Relaxed surfaces of MnO2 (Pbcn)

Miller indices refer to the conventional cell with roughly a = 4.4 Å, b = 5.3 Å, c = 4.8 Å. A slab's termination, or an adsorbate's site, needn't be the most stable one. Unless it was free, the lattice is the bulk crystal's, which may come from another functional.

A (111) slab (16 Mn and 32 O atoms), relaxed in r2SCAN+U:
48
Lattice="6.4419 0 0 2.8499 6.1988 0 0 0 24.8397" pbc="T T F"
O 2.758 5.534 7.126
O 6.887 5.361 7.4
O 4.767 3.652 7.56
Mn 6.548 3.609 7.934
O 2.044 3.171 8.019
Mn 5.24 0.329 8.123
O 6.588 1.666 8.178
Mn 3.46 4.431 8.485
Mn 1.922 1.454 8.685
O 3.791 1.372 8.894
O 4.683 5.778 9.076
O 8.571 5.518 9.504
O 6.457 3.926 9.946
O 3.92 3.688 10.19
O 1.892 1.94 10.407
Mn 3.782 1.886 10.723
Mn 5.17 4.972 10.74
O 5.61 1.59 10.891
O 3.694 0.055 11.147
Mn 6.935 2.9 11.368
Mn 8.388 5.956 11.357
O 3.796 5.925 11.683
O 8.237 4.143 11.883
O 5.663 3.93 12.248
O 3.628 2.269 12.591
O 1.055 2.055 12.957
O 5.496 0.274 13.157
Mn 0.904 0.243 13.482
Mn 2.357 3.298 13.471
O 5.598 6.144 13.692
O 3.682 4.609 13.949
Mn 4.122 1.227 14.099
Mn 5.51 4.313 14.117
O 7.4 4.258 14.433
O 5.372 2.511 14.65
O 2.835 2.273 14.894
O 0.721 0.681 15.336
O 4.609 0.421 15.764
O 5.5 4.827 15.945
Mn 7.37 4.745 16.155
Mn 5.832 1.768 16.355
O 2.704 4.533 16.662
Mn 4.052 5.87 16.716
O 7.248 3.028 16.82
Mn 2.744 2.59 16.906
O 4.525 2.547 17.279
O 2.405 0.838 17.44
O 6.534 0.664 17.714
